Relaxed structures: BeLa2Sb2Te

Hydrostatic pressure was applied to BeLa2Sb2Te. The atoms and the lattice relaxed at each pressure.

BeLa2Sb2Te (P-6m2), unstable to distortion according to a learned potential, relaxed in rev-vdW-DF2 (VASP):
{"group": "P-6m2", "cell": {"a": 4.725, "c": 11.841}, "sites": [["Be", "1f", "2/3", "1/3", 0.5], ["La", "2h", "1/3", "2/3", 0.1782], ["Sb", "2i", "2/3", "1/3", 0.3079], ["Te", "1a", 0, 0, 0]]}

BeLa2Sb2Te (P-6m2), unstable to distortion according to a learned potential, relaxed in r2SCAN+SOC (our DFT code):
{"group": "P-6m2", "cell": {"a": 4.784, "c": 11.799}, "sites": [["Be", "1f", "2/3", "1/3", 0.5], ["La", "2h", "1/3", "2/3", 0.1809], ["Sb", "2i", "2/3", "1/3", 0.3082], ["Te", "1a", 0, 0, 0]]}

BeLa2Sb2Te (P-6m2), at 1.5 GPa, relaxed in r2SCAN (our DFT code):
{"group": "P-6m2", "cell": {"a": 4.701, "c": 11.76}, "sites": [["Be", "1f", "2/3", "1/3", 0.5], ["La", "2h", "1/3", "2/3", 0.1796], ["Sb", "2i", "2/3", "1/3", 0.3093], ["Te", "1a", 0, 0, 0]]}

BeLa2Sb2Te (P-6m2), at 1.5 GPa, relaxed in PBE (our DFT code):
{"group": "P-6m2", "cell": {"a": 4.695, "c": 11.781}, "sites": [["Be", "1f", "2/3", "1/3", 0.5], ["La", "2h", "1/3", "2/3", 0.1786], ["Sb", "2i", "2/3", "1/3", 0.309], ["Te", "1a", 0, 0, 0]]}

BeLa2Sb2Te (P-6m2), at 1.5 GPa, relaxed in rev-vdW-DF2 (VASP):
{"group": "P-6m2", "cell": {"a": 4.636, "c": 11.819}, "sites": [["Be", "1f", "2/3", "1/3", 0.5], ["La", "2h", "1/3", "2/3", 0.177], ["Sb", "2i", "2/3", "1/3", 0.3093], ["Te", "1a", 0, 0, 0]]}

BeLa2Sb2Te (P-6m2), at 1.5 GPa, relaxed in r2SCAN+SOC (our DFT code):
{"group": "P-6m2", "cell": {"a": 4.699, "c": 11.759}, "sites": [["Be", "1f", "2/3", "1/3", 0.5], ["La", "2h", "1/3", "2/3", 0.1796], ["Sb", "2i", "2/3", "1/3", 0.3093], ["Te", "1a", 0, 0, 0]]}

BeLa2Sb2Te (P-6m2), at 3 GPa, relaxed in r2SCAN (our DFT code):
{"group": "P-6m2", "cell": {"a": 4.625, "c": 11.737}, "sites": [["Be", "1f", "2/3", "1/3", 0.5], ["La", "2h", "1/3", "2/3", 0.1785], ["Sb", "2i", "2/3", "1/3", 0.3104], ["Te", "1a", 0, 0, 0]]}

BeLa2Sb2Te (P-6m2), at 3 GPa, relaxed in PBE (our DFT code):
{"group": "P-6m2", "cell": {"a": 4.611, "c": 11.769}, "sites": [["Be", "1f", "2/3", "1/3", 0.5], ["La", "2h", "1/3", "2/3", 0.1774], ["Sb", "2i", "2/3", "1/3", 0.3104], ["Te", "1a", 0, 0, 0]]}

BeLa2Sb2Te (P-6m2), at 3 GPa, relaxed in rev-vdW-DF2 (VASP):
{"group": "P-6m2", "cell": {"a": 4.556, "c": 11.813}, "sites": [["Be", "1f", "2/3", "1/3", 0.5], ["La", "2h", "1/3", "2/3", 0.176], ["Sb", "2i", "2/3", "1/3", 0.3108], ["Te", "1a", 0, 0, 0]]}

BeLa2Sb2Te (P-6m2), at 3 GPa, relaxed in r2SCAN+SOC (our DFT code):
{"group": "P-6m2", "cell": {"a": 4.623, "c": 11.737}, "sites": [["Be", "1f", "2/3", "1/3", 0.5], ["La", "2h", "1/3", "2/3", 0.1785], ["Sb", "2i", "2/3", "1/3", 0.3105], ["Te", "1a", 0, 0, 0]]}

BeLa2Sb2Te (P-6m2), at 6 GPa, relaxed in r2SCAN (our DFT code):
{"group": "P-6m2", "cell": {"a": 4.492, "c": 11.726}, "sites": [["Be", "1f", "2/3", "1/3", 0.5], ["La", "2h", "1/3", "2/3", 0.1769], ["Sb", "2i", "2/3", "1/3", 0.3128], ["Te", "1a", 0, 0, 0]]}

BeLa2Sb2Te (P-6m2), at 6 GPa, relaxed in PBE (our DFT code):
{"group": "P-6m2", "cell": {"a": 4.465, "c": 11.786}, "sites": [["Be", "1f", "2/3", "1/3", 0.5], ["La", "2h", "1/3", "2/3", 0.1758], ["Sb", "2i", "2/3", "1/3", 0.3132], ["Te", "1a", 0, 0, 0]]}

BeLa2Sb2Te (P-6m2), at 6 GPa, relaxed in rev-vdW-DF2 (VASP):
{"group": "P-6m2", "cell": {"a": 4.398, "c": 11.878}, "sites": [["Be", "1f", "2/3", "1/3", 0.5], ["La", "2h", "1/3", "2/3", 0.1738], ["Sb", "2i", "2/3", "1/3", 0.3143], ["Te", "1a", 0, 0, 0]]}

BeLa2Sb2Te (P-6m2), at 6 GPa, relaxed in r2SCAN+SOC (our DFT code):
{"group": "P-6m2", "cell": {"a": 4.49, "c": 11.727}, "sites": [["Be", "1f", "2/3", "1/3", 0.5], ["La", "2h", "1/3", "2/3", 0.1769], ["Sb", "2i", "2/3", "1/3", 0.3129], ["Te", "1a", 0, 0, 0]]}
